Relaxed structures from a DFT study of these cases:
- cleavage on the (10-11) plane of SiC (P63mc); 4H polytype
- the (10-11) surface of SiC (P63mc); 4H polytype, cut between atomic planes 0.48 Å apart, with Si outermost on one side and C on the other

They can include metastable forms, forms that only their symmetry keeps from distorting, and reference structures, such as a clean host or a free molecule. Many lattices were held, and may come from another functional. Learned potentials proposed many of the starting structures, and made any amorphous part.

A slab (24 C and 24 Si atoms), relaxed in r2SCAN with the first 14 atoms held:
48
Lattice="3.0765 0 0 1.5382 10.4198 0 0 0 27.5" pbc="T T F"
Si 1.538 4.933 11.992
Si 3.076 7.596 12.207
Si 1.538 10.257 12.421
C 1.538 3.102 12.476
C 3.076 5.77 12.689
C 1.538 8.426 12.906
Si 3.076 2.726 13.494
C 3.076 0.901 13.977
Si 3.076 5.615 14.568
Si 1.538 8.277 14.782
Si 1.538 0.518 14.997
C 3.076 3.783 15.052
C 1.538 6.452 15.265
C 3.076 9.107 15.481
C 3.076 8.287 6.343
Si 1.538 3.577 6.995
Si 3.076 6.476 7.154
Si 1.538 8.752 7.208
C 3.076 4.553 7.271
C 1.538 1.89 7.382
C 1.538 6.959 7.959
Si 3.076 1.378 8.225
C 1.538 9.952 8.707
Si 3.076 4.252 9.388
Si 1.538 6.921 9.744
Si 3.076 9.592 9.777
C 3.076 2.427 9.864
C 1.538 5.077 10.102
C 3.076 7.77 10.366
Si 1.538 2.057 10.89
C 1.538 0.224 11.366
Si 1.538 3.403 16.06
C 1.538 1.584 16.551
Si 1.538 6.319 17.146
Si 3.076 8.958 17.39
Si 3.076 1.176 17.574
C 1.538 4.49 17.6
C 3.076 7.122 17.846
C 1.538 9.786 18.063
Si 3.076 4.109 18.582
C 3.076 2.317 19.089
Si 3.076 7.006 19.803
Si 1.538 1.889 20.082
Si 1.538 9.691 20.063
C 3.076 5.119 20.231
C 1.538 7.849 20.285
C 1.538 0.163 20.505
Si 1.538 4.337 20.97

A slab (24 C and 24 Si atoms), relaxed in r2SCAN with the first 11 atoms held:
48
Lattice="3.0765 0 0 1.5382 10.4198 0 0 0 28.4" pbc="T T F"
Si 1.538 2.045 12.419
C 1.538 0.22 12.902
Si 1.538 4.933 13.493
Si 3.076 7.596 13.707
Si 1.538 10.257 13.922
C 1.538 3.102 13.977
C 3.076 5.77 14.19
C 1.538 8.426 14.406
Si 3.076 2.726 14.995
C 3.076 0.901 15.478
Si 3.076 5.615 16.069
C 3.076 1.705 6.863
Si 1.538 0.768 7.296
C 3.076 9.399 7.744
Si 1.538 3.407 8.276
Si 1.538 8.986 8.619
Si 3.076 6.245 8.714
C 3.076 4.401 8.845
C 1.538 1.755 9.031
C 1.538 7.106 9.176
Si 3.076 1.308 9.934
C 1.538 9.916 10.342
Si 3.076 4.235 10.87
Si 1.538 6.923 11.133
Si 3.076 9.569 11.334
C 3.076 2.439 11.426
C 1.538 5.089 11.556
C 3.076 7.733 11.818
Si 1.538 8.284 16.282
Si 1.538 0.523 16.517
C 3.076 3.783 16.565
C 1.538 6.452 16.722
C 3.076 9.11 16.964
Si 1.538 3.417 17.607
C 1.538 1.595 18.101
Si 1.538 6.302 18.592
Si 3.076 8.957 18.858
Si 3.076 1.188 19.128
C 1.538 4.495 19.145
C 3.076 7.119 19.238
C 1.538 9.764 19.544
Si 3.076 4.273 20.232
C 3.076 2.388 20.783
Si 3.076 6.754 21.149
Si 1.538 1.639 21.519
Si 1.538 9.488 21.503
C 1.538 7.599 21.658
C 3.076 10.379 21.966

A slab (24 C and 24 Si atoms), relaxed in r2SCAN with the first 11 atoms held:
48
Lattice="3.0765 0 0 1.5382 10.4198 0 0 0 28.4" pbc="T T F"
C 3.076 7.744 12.315
Si 1.538 2.045 12.904
C 1.538 0.22 13.387
Si 1.538 4.933 13.977
Si 3.076 7.596 14.192
Si 1.538 10.257 14.406
C 1.538 3.102 14.462
C 3.076 5.77 14.674
C 1.538 8.426 14.891
Si 3.076 2.726 15.48
C 3.076 0.901 15.962
Si 3.076 2.813 6.443
C 1.538 3.771 6.749
C 3.076 1.139 6.812
Si 1.538 5.606 6.774
C 3.076 6.354 7.174
Si 1.538 0.632 7.653
C 3.076 9.374 8.378
Si 1.538 3.554 8.858
Si 3.076 6.299 9.035
Si 1.538 8.893 9.219
C 1.538 1.742 9.302
C 3.076 4.428 9.497
C 1.538 7.075 9.748
Si 3.076 1.359 10.315
C 1.538 9.966 10.827
Si 3.076 4.246 11.402
Si 1.538 6.919 11.621
Si 3.076 9.578 11.83
C 3.076 2.422 11.885
C 1.538 5.088 12.088
Si 3.076 5.646 16.558
Si 1.538 8.275 16.802
Si 1.538 0.493 16.976
C 3.076 3.808 17.028
C 1.538 6.444 17.255
C 3.076 9.106 17.483
Si 1.538 3.408 18.002
C 1.538 1.618 18.497
Si 1.538 6.351 19.196
Si 3.076 1.159 19.465
Si 3.076 8.943 19.499
C 1.538 4.474 19.633
C 3.076 7.125 19.751
C 1.538 9.842 19.94
Si 3.076 3.88 20.425
C 3.076 2.212 21.124
Si 1.538 1.317 21.93

A slab (24 C and 24 Si atoms), relaxed in r2SCAN with the first 14 atoms held:
48
Lattice="3.0765 0 0 1.5382 10.4198 0 0 0 27.5" pbc="T T F"
Si 1.538 4.933 11.992
Si 3.076 7.596 12.207
Si 1.538 10.257 12.421
C 1.538 3.102 12.476
C 3.076 5.77 12.689
C 1.538 8.426 12.906
Si 3.076 2.726 13.494
C 3.076 0.901 13.977
Si 3.076 5.615 14.568
Si 1.538 8.277 14.782
Si 1.538 0.518 14.997
C 3.076 3.783 15.052
C 1.538 6.452 15.265
C 3.076 9.107 15.481
C 3.076 8.292 6.341
Si 1.538 3.582 7.001
Si 3.076 6.491 7.158
Si 1.538 8.742 7.205
C 3.076 4.557 7.284
C 1.538 1.894 7.385
C 1.538 6.961 7.968
Si 3.076 1.375 8.223
C 1.538 9.951 8.71
Si 3.076 4.254 9.384
Si 1.538 6.918 9.746
Si 3.076 9.59 9.774
C 3.076 2.427 9.866
C 1.538 5.075 10.11
C 3.076 7.77 10.373
Si 1.538 2.057 10.885
C 1.538 0.225 11.374
Si 1.538 3.411 16.093
C 1.538 1.58 16.589
Si 1.538 6.289 17.113
Si 3.076 8.982 17.353
Si 3.076 1.158 17.603
C 1.538 4.473 17.675
C 3.076 7.14 17.741
C 1.538 9.758 18.1
Si 3.076 4.142 18.728
C 3.076 2.318 19.219
Si 3.076 7.092 19.563
Si 1.538 1.657 20.002
Si 1.538 9.593 20.103
C 3.076 5.302 20.207
C 1.538 7.723 20.336
C 1.538 0.028 20.567
Si 1.538 5.849 21.128

A slab (24 C and 24 Si atoms), relaxed in r2SCAN with the first 11 atoms held:
48
Lattice="3.0765 0 0 1.5382 10.4198 0 0 0 28.4" pbc="T T F"
Si 1.538 2.045 12.419
C 1.538 0.22 12.902
Si 1.538 4.933 13.493
Si 3.077 7.596 13.707
Si 1.538 10.257 13.922
C 1.538 3.102 13.977
C 3.077 5.77 14.19
C 1.538 8.426 14.406
Si 3.077 2.726 14.995
C 3.077 0.901 15.478
Si 3.077 5.615 16.069
Si 1.538 1.881 6.27
C 1.538 0.664 7.751
C 3.077 9.66 7.893
Si 1.538 3.402 8.23
Si 3.077 6.211 8.659
Si 1.538 9.019 8.696
C 1.538 1.615 8.943
C 3.077 4.356 8.898
C 1.538 7.118 9.136
Si 3.077 1.287 9.962
C 1.538 9.909 10.388
Si 3.077 4.239 10.857
Si 1.538 6.914 11.117
C 3.077 2.437 11.414
Si 3.077 9.553 11.367
C 1.538 5.084 11.553
C 3.077 7.724 11.817
Si 1.538 8.282 16.284
Si 1.538 0.522 16.519
C 3.077 3.782 16.563
C 1.538 6.45 16.723
C 3.077 9.109 16.964
Si 1.538 3.415 17.606
C 1.538 1.594 18.1
Si 1.538 6.3 18.594
Si 3.077 8.954 18.859
Si 3.077 1.185 19.128
C 1.538 4.492 19.143
C 3.077 7.117 19.24
C 1.538 9.761 19.544
Si 3.077 4.27 20.231
C 3.077 2.384 20.779
Si 3.077 6.752 21.151
Si 1.538 1.635 21.517
Si 1.538 9.483 21.503
C 1.538 7.595 21.662
C 3.077 10.375 21.965

A slab (24 C and 24 Si atoms), relaxed in r2SCAN with the first 11 atoms held:
48
Lattice="3.0765 0 0 1.5382 10.4198 0 0 0 28.4" pbc="T T F"
C 3.076 7.744 12.315
Si 1.538 2.045 12.904
C 1.538 0.22 13.387
Si 1.538 4.933 13.977
Si 3.076 7.596 14.192
Si 1.538 10.257 14.406
C 1.538 3.102 14.462
C 3.076 5.77 14.674
C 1.538 8.426 14.891
Si 3.076 2.726 15.48
C 3.076 0.901 15.962
Si 3.076 2.809 6.444
C 1.538 3.768 6.747
C 3.076 1.135 6.811
Si 1.538 5.602 6.775
C 3.076 6.351 7.173
Si 1.538 0.629 7.652
C 3.076 9.372 8.377
Si 1.538 3.552 8.858
Si 3.076 6.299 9.034
Si 1.538 8.892 9.218
C 1.538 1.741 9.301
C 3.076 4.427 9.496
C 1.538 7.075 9.747
Si 3.076 1.358 10.315
C 1.538 9.965 10.827
Si 3.076 4.246 11.402
Si 1.538 6.919 11.62
Si 3.076 9.577 11.828
C 3.076 2.421 11.884
C 1.538 5.088 12.088
Si 3.076 5.643 16.569
Si 1.538 8.262 16.814
Si 1.538 0.489 16.949
C 3.076 3.803 17.009
C 1.538 6.435 17.287
C 3.076 9.118 17.514
Si 1.538 3.462 18.01
C 1.538 1.624 18.468
Si 1.538 6.301 19.27
Si 3.076 1.164 19.393
Si 3.076 8.939 19.465
C 1.538 4.445 19.606
C 3.076 7.149 19.778
C 1.538 9.879 20.069
Si 1.538 3.103 20.776
C 3.076 2.151 21.092
Si 3.076 0.284 21.822

A slab (24 C and 24 Si atoms, net moment 2 μB), relaxed in r2SCAN with the first 14 atoms held:
48
Lattice="3.0765 0 0 1.5382 10.4198 0 0 0 27.5" pbc="T T F"
Si 1.538 4.933 11.992
Si 3.076 7.596 12.207
Si 1.538 10.257 12.421
C 1.538 3.102 12.476
C 3.076 5.77 12.689
C 1.538 8.426 12.906
Si 3.076 2.726 13.494
C 3.076 0.901 13.977
Si 3.076 5.615 14.568
Si 1.538 8.277 14.782
Si 1.538 0.518 14.997
C 3.076 3.783 15.052
C 1.538 6.452 15.265
C 3.076 9.107 15.481
C 3.076 8.328 6.296
Si 1.538 3.603 7.006
Si 3.076 6.507 7.144
Si 1.538 8.749 7.2
C 3.076 4.58 7.286
C 1.538 1.914 7.381
C 1.538 7.007 7.958
Si 3.076 1.39 8.221
C 1.538 9.961 8.698
Si 3.076 4.258 9.396
Si 1.538 6.918 9.74
Si 3.076 9.593 9.772
C 3.076 2.43 9.864
C 1.538 5.079 10.11
C 3.076 7.77 10.365
Si 1.538 2.058 10.889
C 1.538 0.225 11.365
Si 1.538 3.401 16.06
C 1.538 1.584 16.555
Si 1.538 6.317 17.142
Si 3.076 8.963 17.381
Si 3.076 1.171 17.575
C 1.538 4.488 17.607
C 3.076 7.123 17.849
C 1.538 9.781 18.066
Si 3.076 4.1 18.588
C 3.076 2.311 19.099
Si 3.076 6.975 19.773
Si 1.538 9.717 20.034
Si 1.538 1.869 20.091
C 3.076 5.109 20.247
C 1.538 7.849 20.266
C 1.538 0.152 20.525
Si 1.538 4.305 20.99

A slab (24 C and 24 Si atoms, net moment 1.8 μB), relaxed in r2SCAN with the first 11 atoms held:
48
Lattice="3.0765 0 0 1.5382 10.4198 0 0 0 28.4" pbc="T T F"
Si 1.538 2.045 12.419
C 1.538 0.22 12.902
Si 1.538 4.933 13.493
Si 3.076 7.596 13.707
Si 1.538 10.257 13.922
C 1.538 3.102 13.977
C 3.076 5.77 14.19
C 1.538 8.426 14.406
Si 3.076 2.726 14.995
C 3.076 0.901 15.478
Si 3.076 5.615 16.069
C 3.076 1.698 6.699
Si 1.538 0.913 7.274
C 3.076 9.502 7.82
Si 1.538 3.425 8.336
Si 3.076 6.263 8.564
Si 1.538 8.961 8.681
C 3.076 4.397 8.897
C 1.538 1.725 9.01
C 1.538 7.108 9.203
Si 3.076 1.326 9.934
C 1.538 9.927 10.354
Si 3.076 4.242 10.874
Si 1.538 6.921 11.112
Si 3.076 9.555 11.348
C 3.076 2.436 11.436
C 1.538 5.088 11.566
C 3.076 7.729 11.827
Si 1.538 8.284 16.276
Si 1.538 0.518 16.512
C 3.076 3.781 16.571
C 1.538 6.452 16.729
C 3.076 9.108 16.971
Si 1.538 3.414 17.604
C 1.538 1.59 18.104
Si 1.538 6.299 18.588
Si 3.076 8.951 18.856
Si 3.076 1.181 19.124
C 1.538 4.489 19.148
C 3.076 7.114 19.256
C 1.538 9.755 19.556
Si 3.076 4.266 20.228
C 3.076 2.385 20.788
Si 3.076 6.724 21.132
Si 1.538 1.64 21.522
Si 1.538 9.512 21.495
C 1.538 7.598 21.678
C 3.076 10.382 21.983

A slab (24 C and 24 Si atoms, net moment 2 μB), relaxed in r2SCAN with the first 11 atoms held:
48
Lattice="3.0765 0 0 1.5382 10.4198 0 0 0 28.4" pbc="T T F"
C 3.076 7.744 12.315
Si 1.538 2.045 12.904
C 1.538 0.22 13.387
Si 1.538 4.933 13.977
Si 3.076 7.596 14.192
Si 1.538 10.257 14.406
C 1.538 3.102 14.462
C 3.076 5.77 14.674
C 1.538 8.426 14.891
Si 3.076 2.726 15.48
C 3.076 0.901 15.962
Si 3.076 2.812 6.442
C 1.538 3.767 6.747
C 3.076 1.136 6.803
Si 1.538 5.603 6.779
C 3.076 6.351 7.173
Si 1.538 0.652 7.652
C 3.076 9.382 8.375
Si 1.538 3.553 8.859
Si 3.076 6.295 9.028
Si 1.538 8.894 9.235
C 1.538 1.739 9.298
C 3.076 4.427 9.499
C 1.538 7.075 9.745
Si 3.076 1.359 10.316
C 1.538 9.963 10.824
Si 3.076 4.246 11.402
Si 1.538 6.918 11.618
Si 3.076 9.58 11.83
C 3.076 2.421 11.885
C 1.538 5.089 12.09
Si 3.076 5.625 16.554
Si 1.538 8.276 16.784
Si 1.538 0.51 16.981
C 3.076 3.795 17.028
C 1.538 6.445 17.251
C 3.076 9.106 17.475
Si 1.538 3.412 18.025
C 1.538 1.614 18.52
Si 1.538 6.292 19.172
Si 3.076 8.957 19.422
Si 3.076 1.203 19.513
C 1.538 4.458 19.608
C 3.076 7.129 19.695
C 1.538 9.836 19.894
Si 3.076 3.979 20.536
C 3.076 2.234 21.148
Si 1.538 1.463 22.047

A slab (24 C and 24 Si atoms, net moment 2.8 μB), relaxed in r2SCAN with the first 11 atoms held:
48
Lattice="3.0765 0 0 1.5382 10.4198 0 0 0 28.4" pbc="T T F"
Si 1.538 2.045 12.419
C 1.538 0.22 12.902
Si 1.538 4.933 13.493
Si 3.077 7.596 13.707
Si 1.538 10.257 13.922
C 1.538 3.102 13.977
C 3.077 5.77 14.19
C 1.538 8.426 14.406
Si 3.077 2.726 14.995
C 3.077 0.901 15.478
Si 3.077 5.615 16.069
Si 1.538 1.927 6.304
C 1.538 0.695 7.763
C 3.077 9.702 7.936
Si 1.538 3.437 8.263
Si 3.077 6.211 8.494
Si 1.538 8.981 8.738
C 3.077 4.354 8.944
C 1.538 1.636 8.952
C 1.538 7.111 9.166
Si 3.077 1.306 9.97
C 1.538 9.919 10.386
Si 3.077 4.247 10.859
Si 1.538 6.914 11.093
C 3.077 2.437 11.43
Si 3.077 9.543 11.373
C 1.538 5.087 11.569
C 3.077 7.72 11.824
Si 1.538 8.283 16.277
Si 1.538 0.519 16.513
C 3.077 3.781 16.571
C 1.538 6.451 16.73
C 3.077 9.108 16.97
Si 1.538 3.416 17.604
C 1.538 1.591 18.104
Si 1.538 6.301 18.588
Si 3.077 8.953 18.856
Si 3.077 1.182 19.124
C 1.538 4.492 19.149
C 3.077 7.116 19.257
C 1.538 9.757 19.556
Si 3.077 4.269 20.228
C 3.077 2.388 20.787
Si 3.077 6.727 21.132
Si 1.538 1.644 21.522
Si 1.538 9.515 21.495
C 1.538 7.601 21.679
C 3.077 10.386 21.983

A slab (24 C and 24 Si atoms, net moment 2.5 μB), relaxed in r2SCAN with the first 11 atoms held:
48
Lattice="3.0765 0 0 1.5382 10.4198 0 0 0 28.4" pbc="T T F"
C 3.076 7.744 12.315
Si 1.538 2.045 12.904
C 1.538 0.22 13.387
Si 1.538 4.933 13.977
Si 3.076 7.596 14.192
Si 1.538 10.257 14.406
C 1.538 3.102 14.462
C 3.076 5.77 14.674
C 1.538 8.426 14.891
Si 3.076 2.726 15.48
C 3.076 0.901 15.962
Si 3.076 2.812 6.443
C 1.538 3.768 6.746
C 3.076 1.135 6.802
Si 1.538 5.603 6.779
C 3.076 6.351 7.171
Si 1.538 0.652 7.651
C 3.076 9.382 8.374
Si 1.538 3.553 8.859
Si 3.076 6.295 9.027
Si 1.538 8.893 9.236
C 1.538 1.739 9.297
C 3.076 4.427 9.499
C 1.538 7.074 9.744
Si 3.076 1.359 10.315
C 1.538 9.963 10.824
Si 3.076 4.245 11.402
Si 1.538 6.918 11.618
Si 3.076 9.579 11.83
C 3.076 2.42 11.884
C 1.538 5.088 12.09
Si 3.076 5.628 16.563
Si 1.538 8.269 16.806
Si 1.538 0.499 16.954
C 3.076 3.797 17.01
C 1.538 6.438 17.283
C 3.076 9.116 17.509
Si 1.538 3.463 18.024
C 1.538 1.62 18.475
Si 1.538 6.241 19.231
Si 3.076 1.177 19.416
Si 3.076 8.993 19.446
C 1.538 4.44 19.604
C 3.076 7.157 19.702
C 1.538 9.879 20.073
Si 1.538 3.116 20.768
C 3.076 2.161 21.093
Si 3.076 0.3 21.864

A slab (24 C and 24 Si atoms, net moment 2 μB), relaxed in r2SCAN with the first 14 atoms held:
48
Lattice="3.0765 0 0 1.5382 10.4198 0 0 0 27.5" pbc="T T F"
Si 1.538 4.933 11.992
Si 3.076 7.596 12.207
Si 1.538 10.257 12.421
C 1.538 3.102 12.476
C 3.076 5.77 12.689
C 1.538 8.426 12.906
Si 3.076 2.726 13.494
C 3.076 0.901 13.977
Si 3.076 5.615 14.568
Si 1.538 8.277 14.782
Si 1.538 0.518 14.997
C 3.076 3.783 15.052
C 1.538 6.452 15.265
C 3.076 9.107 15.481
C 3.076 8.331 6.296
Si 1.538 3.606 7.006
Si 3.076 6.51 7.143
Si 1.538 8.75 7.2
C 3.076 4.583 7.287
C 1.538 1.917 7.382
C 1.538 7.009 7.957
Si 3.076 1.392 8.222
C 1.538 9.963 8.698
Si 3.076 4.26 9.395
Si 1.538 6.919 9.739
Si 3.076 9.595 9.772
C 3.076 2.432 9.865
C 1.538 5.081 10.11
C 3.076 7.772 10.366
Si 1.538 2.06 10.889
C 1.538 0.227 11.367
Si 1.538 3.413 16.1
C 1.538 1.579 16.586
Si 1.538 6.292 17.116
Si 3.076 8.977 17.354
Si 3.076 1.152 17.604
C 1.538 4.472 17.68
C 3.076 7.141 17.738
C 1.538 9.751 18.098
Si 3.076 4.143 18.74
C 3.076 2.31 19.217
Si 3.076 7.073 19.559
Si 1.538 1.644 19.999
Si 1.538 9.575 20.1
C 3.076 5.293 20.221
C 1.538 7.703 20.349
C 1.538 0.014 20.562
Si 1.538 5.859 21.147
